Relaxed surfaces of HgCd3Ta4O14 (Pmna)

Miller indices refer to the conventional cell with roughly a = 7.4 Å, b = 7.3 Å, c = 10.4 Å. A slab's termination, or an adsorbate's site, needn't be the most stable one. Unless it was free, the lattice is the bulk crystal's, which may come from another functional.

A (100) slab (12 Cd, 4 Hg, 56 O and 16 Ta atoms), relaxed in r2SCAN with the first 36 atoms held:
88
Lattice="7.3249 0 0 0 10.4111 0 0 0 29.7098" pbc="T T F"
O 4.048 3.915 12.035
O 3.277 6.496 12.035
O 6.885 3.873 12.087
O 0.44 6.538 12.087
Hg 0 0 13.471
Cd 3.662 0 13.471
O 1.767 1.283 13.471
O 5.374 1.922 13.471
O 1.828 4.489 13.471
Ta 0 5.206 13.471
Ta 3.662 5.206 13.471
O 5.497 5.922 13.471
O 1.951 8.489 13.471
O 5.558 9.129 13.471
O 4.048 3.915 14.907
O 6.885 3.873 14.855
O 0.44 6.538 14.855
O 3.277 6.496 14.907
Cd 1.758 2.603 15.322
Ta 5.457 2.603 15.322
Ta 1.868 7.808 15.322
Cd 5.566 7.808 15.322
O 4.048 1.29 15.738
O 3.277 9.121 15.738
O 6.885 1.333 15.79
O 0.44 9.078 15.79
Ta 0 0 17.174
Ta 3.662 0 17.174
O 1.828 0.717 17.174
O 5.374 3.284 17.174
O 1.767 3.923 17.174
Hg 0 5.206 17.174
Cd 3.662 5.206 17.174
O 5.558 6.488 17.174
O 1.951 7.127 17.174
O 5.497 9.694 17.174
O 1.838 6.368 7.066
O 3.919 3.82 7.428
O 6.92 3.777 7.355
Cd 1.752 4.05 7.541
Ta 5.421 2.863 8.01
Ta 1.86 7.82 8.114
O 0.201 8.763 8.122
O 3.495 8.797 8.082
O 6.731 1.249 8.246
O 4.215 1.24 8.251
Cd 5.5 7.876 8.299
O 1.83 0.239 9.321
Ta 3.712 0.075 9.614
Ta 7.262 0.085 9.576
O 5.495 9.611 9.735
O 5.389 3.389 9.796
O 2.001 7.005 9.764
O 1.749 4.038 9.901
Hg 7.316 5.228 9.894
O 5.533 6.397 9.881
Cd 3.645 5.193 10.068
O 4.02 1.323 11.046
O 6.903 1.345 10.999
O 0.448 9.026 10.997
O 3.271 9.108 11.09
Ta 5.471 2.588 11.693
Cd 1.754 2.712 11.744
Cd 5.597 7.812 11.708
Ta 1.864 7.909 11.679
O 4.092 1.293 18.49
O 6.839 1.308 18.516
O 0.458 9.065 18.514
O 3.277 9.05 18.491
Cd 1.648 2.533 19.03
Cd 5.56 7.992 18.958
Ta 5.513 2.551 19.215
O 3.891 3.882 19.239
Ta 1.852 7.932 19.234
O 3.394 6.548 19.513
O 6.968 3.75 19.721
O 0.344 6.653 19.777
O 1.719 1.111 20.649
Ta 3.62 5.084 20.601
O 5.546 9.355 20.631
Cd 3.654 0.075 20.763
O 2.142 8.642 20.846
Hg 7.303 0.011 20.864
O 5.068 1.937 20.854
Ta 0.022 5.345 21.121
O 1.915 4.601 21.209
O 5.316 5.223 21.342
O 0.194 6.104 22.661

A (100) slab (12 Cd, 4 Hg, 56 O and 16 Ta atoms), relaxed in r2SCAN with the first 30 atoms held:
88
Lattice="7.3249 0 0 0 10.4111 0 0 0 28.326" pbc="T T F"
Cd 1.758 2.603 11.62
Ta 5.457 2.603 11.62
Ta 1.868 7.808 11.62
Cd 5.566 7.808 11.62
O 4.048 3.915 12.035
O 3.277 6.496 12.035
O 6.885 3.873 12.087
O 0.44 6.538 12.087
Hg 0 0 13.471
Cd 3.662 0 13.471
O 1.767 1.283 13.471
O 5.374 1.922 13.471
O 1.828 4.489 13.471
Ta 0 5.206 13.471
Ta 3.662 5.206 13.471
O 5.497 5.922 13.471
O 1.951 8.489 13.471
O 5.558 9.129 13.471
O 4.048 3.915 14.907
O 6.885 3.873 14.855
O 0.44 6.538 14.855
O 3.277 6.496 14.907
Cd 1.758 2.603 15.322
Ta 5.457 2.603 15.322
Ta 1.868 7.808 15.322
Cd 5.566 7.808 15.322
O 4.048 1.29 15.738
O 3.277 9.121 15.738
O 6.885 1.333 15.79
O 0.44 9.078 15.79
O 6.893 3.673 7.314
O 0.432 6.738 7.314
O 3.83 3.651 7.431
O 3.495 6.76 7.431
Cd 1.685 3.478 7.665
Cd 5.639 6.934 7.665
Ta 5.394 2.768 8.035
Ta 1.931 7.643 8.035
O 4.218 1.227 8.385
O 6.754 1.293 8.376
O 0.571 9.118 8.376
O 3.107 9.184 8.385
Ta 0 0 9.604
Ta 3.662 0 9.689
O 5.359 3.421 9.795
Hg 0 5.206 9.834
Cd 3.662 5.206 9.848
O 1.966 6.99 9.795
O 1.82 0.718 9.945
O 1.766 4.059 9.875
O 5.558 6.352 9.875
O 5.505 9.693 9.945
O 6.871 1.388 11.186
O 0.454 9.023 11.186
O 4.03 1.338 11.278
O 3.295 9.073 11.278
Cd 3.662 5.206 16.943
Ta 0 0 17.085
Ta 3.662 0 17.073
Hg 0 5.206 17.086
O 1.826 0.692 17.198
O 5.332 3.359 17.249
O 1.744 3.876 17.195
O 5.58 6.535 17.195
O 1.993 7.052 17.249
O 5.499 9.719 17.198
O 6.872 1.337 18.545
O 0.453 9.074 18.545
O 4.023 1.297 18.569
O 3.302 9.114 18.569
Cd 1.763 2.386 18.889
Cd 5.562 8.025 18.889
Ta 5.436 2.437 19.105
Ta 1.889 7.974 19.105
O 3.827 3.873 19.583
O 3.497 6.538 19.583
O 7.066 3.842 19.675
O 0.259 6.569 19.675
Cd 3.662 0 20.731
O 1.774 1.083 20.654
O 5.551 9.328 20.654
Hg 0 0 20.839
Ta 0 5.206 20.811
Ta 3.662 5.206 20.766
O 5.277 2.01 20.865
O 2.048 8.401 20.865
O 1.838 5.008 21.478
O 5.487 5.403 21.478

A (101) slab (12 Cd, 4 Hg, 56 O and 16 Ta atoms), relaxed in r2SCAN with the first 32 atoms held:
88
Lattice="7.3249 0 0 0 12.7759 0 0 0 26.9864" pbc="T T F"
Ta 0 2.096 11.584
Ta 3.662 2.096 11.584
Ta 1.868 5.29 11.584
Cd 5.566 5.29 11.584
Ta 0 8.484 11.584
Ta 3.662 8.484 11.584
Cd 1.758 11.678 11.584
Ta 5.457 11.678 11.584
O 0.44 3.984 11.939
O 6.885 10.372 11.939
O 1.828 1.512 12
O 3.277 3.98 12.006
O 5.497 7.9 12
O 4.048 10.368 12.006
O 6.885 1.812 13.484
O 4.048 1.877 13.502
O 1.951 5.808 13.488
O 0.44 8.2 13.484
O 3.277 8.265 13.502
O 5.374 12.196 13.488
O 5.558 5.287 13.858
O 1.767 11.675 13.858
Cd 1.758 1.048 14.601
Ta 5.457 1.048 14.601
Hg 0 4.242 14.601
Cd 3.662 4.242 14.601
Ta 1.868 7.436 14.601
Cd 5.566 7.436 14.601
Hg 0 10.63 14.601
Cd 3.662 10.63 14.601
O 1.767 3.197 15.345
O 5.558 9.585 15.345
O 2.364 1.906 7.432
O 4.961 8.294 7.432
O 0.272 3.957 7.635
O 7.053 10.345 7.635
O 5.573 1.065 8.189
O 1.752 7.453 8.189
Hg 0.038 6.282 8.494
Hg 7.286 12.67 8.494
Cd 3.574 0.339 8.627
Ta 1.652 3.15 8.56
Cd 5.645 3.178 8.629
Cd 3.751 6.727 8.627
Ta 5.672 9.537 8.56
Cd 1.679 9.566 8.629
O 5.492 5.358 9.274
O 1.833 11.746 9.274
O 0.491 2.221 9.72
O 2.056 4.789 9.687
O 6.834 8.609 9.72
O 5.269 11.177 9.687
O 3.312 2.462 9.759
O 4.013 8.85 9.759
O 5.526 2.715 11.246
O 1.799 9.103 11.246
O 4.043 0.215 11.264
O 6.899 0.196 11.311
O 0.426 6.584 11.311
O 3.281 6.603 11.264
O 7.063 0.341 15.773
O 5.486 2.802 15.774
O 0.262 6.729 15.773
O 1.839 9.19 15.774
O 4.237 0.314 15.855
O 3.087 6.702 15.855
O 3.86 4.46 17.354
O 3.465 10.848 17.354
O 1.988 0.819 17.485
Cd 2.023 3.088 17.522
O 5.337 7.207 17.485
Cd 5.302 9.476 17.522
Ta 0.086 0.224 17.583
Ta 5.45 3.234 17.571
Ta 7.239 6.612 17.583
Ta 1.875 9.622 17.571
O 6.52 4.827 17.856
O 0.804 11.215 17.856
O 7.056 2.13 18.04
O 0.268 8.518 18.04
Ta 3.56 6.382 18.074
Ta 3.765 12.77 18.074
O 1.591 6.029 18.223
O 5.734 12.417 18.223
O 4.273 1.984 18.329
O 3.052 8.372 18.329
O 4.093 5.964 19.667
O 3.232 12.352 19.667

A (011) slab (12 Cd, 4 Hg, 56 O and 16 Ta atoms), relaxed in r2SCAN with the first 36 atoms held:
88
Lattice="7.4049 0 0 0 12.7297 0 0 0 26.9115" pbc="T T F"
Ta 0 2.107 11.533
Cd 3.702 2.107 11.533
Hg 0 8.472 11.533
Ta 3.702 8.472 11.533
Ta 1.851 11.676 11.503
Ta 5.554 11.676 11.503
Ta 1.851 5.269 11.563
Ta 5.554 5.269 11.563
O 3.702 12.281 11.827
O 2.319 9.815 11.94
O 5.086 9.815 11.94
O 1.436 3.385 11.96
O 5.969 3.385 11.96
O 0 5.778 12.023
O 0 1.638 13.446
O 3.702 8.007 13.441
O 1.384 11.893 13.402
O 6.021 11.893 13.402
O 2.267 5.531 13.471
O 5.138 5.531 13.471
O 0 8.505 13.716
O 3.702 2.066 13.822
Ta 0 0 14.529
Hg 3.702 0 14.529
Cd 0 6.365 14.529
Ta 3.702 6.365 14.529
Cd 1.851 9.589 14.469
Cd 5.554 9.589 14.469
Cd 1.851 3.141 14.588
Cd 5.554 3.141 14.588
O 3.702 10.664 15.235
O 0 4.225 15.341
O 3.702 4.723 15.616
O 2.267 7.198 15.586
O 5.138 7.198 15.586
O 0 11.092 15.611
O 0.057 4.318 7.01
O 2.7 9.52 7.356
O 3.697 12.368 7.621
O 3.761 6.262 8.062
O 0.002 12.665 8.057
Cd 5.477 0.77 8.533
Cd 1.862 0.901 8.509
Hg 3.712 4.244 8.5
Ta 3.527 10.705 8.475
Cd 2.114 7.631 8.585
Cd 7.358 10.638 8.74
Ta 0.035 4.258 8.757
Cd 5.458 7.388 8.825
O 3.67 2.225 9.128
O 7.397 8.451 9.264
O 0.038 2.528 9.491
O 5.2 11.22 9.544
O 5.982 5.149 9.558
O 1.471 5.162 9.552
O 3.866 8.951 9.615
O 2.119 11.248 9.569
O 1.451 0.838 11.036
O 5.959 0.849 11.033
O 2.32 7.121 11.095
O 5.11 7.112 11.148
O 0.002 11.183 11.091
O 3.707 4.654 11.197
O 6.087 0.86 15.571
O 1.493 0.964 15.604
O 5.882 9.397 16.513
O 5.23 2.99 17.189
O 7.397 6.841 17.207
O 1.479 9.366 17.206
O 3.72 0.339 17.373
Cd 3.36 10.72 17.4
Ta 1.805 0.989 17.463
Ta 3.771 4.358 17.468
Hg 7.198 4.501 17.518
Ta 5.617 7.726 17.52
Ta 7.221 10.461 17.538
O 2.599 2.786 17.683
Ta 5.534 1.093 17.925
O 2.328 5.49 17.914
Ta 1.859 7.477 17.862
O 3.805 8.084 17.941
O 1.389 11.88 17.935
O 0.11 1.59 18.009
O 5.103 5.651 18.013
O 6.085 11.87 18.042
O 6.534 9.01 18.685
O 1.511 7.649 19.54
O 5.097 1.471 19.551

A (111) slab (18 Cd, 6 Hg, 84 O and 24 Ta atoms), relaxed in r2SCAN with the first 49 atoms held:
132
Lattice="10.4157 0 0 5.1512 11.6408 0 0 0 28.8837" pbc="T T F"
O 6.385 10.539 11.844
O 3.761 5.203 12.14
O 6.977 5.223 12.119
O 10.977 5.276 12.107
O 6.523 0.013 12.309
O 14.218 10.798 12.609
Hg 2.519 3.494 12.69
Ta 7.727 3.494 12.69
Ta 5.095 9.315 12.69
Hg 10.302 9.315 12.69
O 6.386 7.832 12.771
O 8.93 6.976 13.071
O 1.277 1.785 13.239
O 4.477 1.713 13.272
O 8.477 1.766 13.261
O 3.805 8.09 13.535
Cd 2.598 0.025 13.808
Ta 7.781 0.014 13.831
O 11.641 7.253 13.832
O 9.019 4.319 13.925
Cd 5.072 5.799 13.9
Ta 10.305 5.81 13.878
O 6.437 3.552 14.177
O 5.844 9.895 14.415
O 9.06 9.9 14.387
O 12.26 9.917 14.464
O 11.563 4.593 14.79
O 6.444 0.842 15.013
Ta 5.151 2.33 15.018
Cd 10.359 2.33 15.018
O 3.858 3.817 15.024
Cd 7.727 8.15 15.018
Ta 12.935 8.15 15.018
O 9.156 0.067 15.247
O 3.193 6.383 15.572
O 9.609 6.405 15.622
O 6.394 6.4 15.65
O 3.866 1.107 15.86
O 1.284 0.34 16.112
Cd 10.382 10.501 16.137
Ta 2.521 4.646 16.206
Cd 7.704 4.634 16.229
O 14.228 9.047 16.205
Ta 5.149 10.49 16.159
O 11.649 8.21 16.501
O 1.826 2.893 16.776
O 5.826 2.946 16.765
O 9.026 2.874 16.798
O 6.523 9.324 16.966
O 11.212 11.212 6.949
O 8.798 7.269 7.636
O 3.8 1.502 7.733
O 3.96 7.312 7.68
O 0.978 1.73 7.801
Hg 7.638 5.714 8.091
Ta 4.956 0.084 8.189
Hg 10.166 0.071 8.199
O 3.057 4.14 8.173
Ta 2.824 5.95 8.424
O 14.331 9.879 8.649
O 9.511 3.916 8.71
O 6.497 4.148 8.846
Ta 2.39 2.278 8.853
O 9.081 10.285 8.9
O 11.498 6.093 9.107
Cd 9.961 8.038 9.238
Ta 4.859 8.288 9.228
O 6.386 9.49 9.158
Cd 7.783 2.511 9.367
O 5.995 0.544 9.722
O 1.99 0.589 9.828
O 3.696 6.416 9.952
O 8.91 0.805 10.06
O 6.266 7.099 10.081
O 11.796 3.346 10.203
Ta 10.295 4.61 10.162
Ta 7.63 10.431 10.292
O 3.937 2.298 10.393
O 9.04 6.147 10.443
Cd 5.188 4.572 10.499
Cd 12.872 10.592 10.45
O 4.269 8.718 10.988
O 8.347 8.732 10.989
O 11.503 8.751 10.962
O 9.114 3.516 11.312
Ta 5.061 1.18 11.457
Cd 10.359 1.27 11.548
O 6.417 2.644 11.527
Ta 7.646 6.975 11.466
O 8.986 11.338 11.546
Cd 12.713 6.956 11.71
Hg 7.743 1.197 17.239
Ta 2.559 1.169 17.306
Hg 5.179 6.896 17.265
Ta 10.282 6.963 17.326
O 11.655 5.554 17.392
O 9.148 8.536 17.366
O 3.844 4.579 17.686
O 11.819 11.044 17.805
O 8.52 11.065 17.786
O 14.845 11.134 17.92
Cd 12.998 9.173 18.319
Cd 10.28 3.727 18.398
O 9.12 5.88 18.419
Ta 7.766 9.38 18.484
O 3.94 1.877 18.577
Ta 5.198 3.563 18.655
O 6.611 4.851 18.701
O 3.878 7.402 18.834
O 1.321 1.106 18.937
O 11.302 7.647 19.113
Cd 5.146 0.059 19.235
O 7.295 7.676 19.15
Cd 2.561 5.765 19.427
O 6.423 2.047 19.57
Ta 5.063 11.387 19.64
O 6.635 10.274 19.808
O 9.343 9.737 19.92
O 11.558 4.267 19.98
Ta 7.702 5.9 20.099
Cd 2.467 2.676 20.209
O 4.285 3.95 20.226
O 14.512 9.945 20.338
O 9.357 1.207 20.452
Cd 5.166 8.078 20.528
Ta 10.273 8.209 20.612
O 8.253 4.135 20.765
Ta 7.817 2.304 20.862
O 6.276 6.377 21.124
O 9.106 6.805 21.105
O 11.408 8.671 21.844
O 7.189 1.893 22.416
